Relaxed crystal structures

HoNbGe (P4/nmm), relaxed in r2SCAN:
{"group": "P4/nmm", "origin": 2, "cell": {"a": 3.999, "c": 7.828}, "sites": [["Ho", "2c", 0.25, 0.25, 0.3532], ["Nb", "2a", 0.75, 0.25, 0], ["Ge", "2c", 0.25, 0.25, 0.7544]]}

Ho2Nb3Si4 (P21/c), relaxed in r2SCAN:
{"group": "P2_1/c", "cell": {"a": 7.019, "b": 7.032, "c": 6.868, "beta": 108.77}, "sites": [["Ho", "4e", 0.3113, 0.1704, 0.434], ["Nb", "2a", 0, 0, 0], ["Nb", "4e", 0.2438, 0.6773, 0.2524], ["Si", "4e", 0.0063, 0.1247, 0.6276], ["Si", "4e", 0.4174, 0.5361, 0.6322]]}

Ho2Nb3Si4 (Pnma), relaxed in r2SCAN:
{"group": "Pnma", "cell": {"a": 6.842, "b": 13.34, "c": 7.055}, "sites": [["Ho", "8d", 0.0045, 0.0967, 0.172], ["Nb", "8d", 0.3369, 0.874, 0.1766], ["Nb", "4c", 0.3383, 0.25, -0.0086], ["Si", "4c", 0.2053, 0.25, 0.3749], ["Si", "4c", 0.9595, 0.25, -0.1215], ["Si", "8d", 0.162, 0.9594, 0.4639]]}

Nb5Mo (C2/m), relaxed in r2SCAN:
{"group": "C2/m", "cell": {"a": 14.021, "b": 4.568, "c": 8.07, "beta": 125.47}, "sites": [["Nb", "2a", 0, 0, 0], ["Nb", "4i", 0.0816, 0, 0.7457], ["Nb", "4i", 0.2499, 0, 0.2566], ["Nb", "2d", 0, 0.5, 0.5], ["Nb", "4i", 0.3345, 0, 0.0031], ["Nb", "4i", 0.4117, 0, 0.7422], ["Mo", "4i", 0.1673, 0, 0.5013]]}
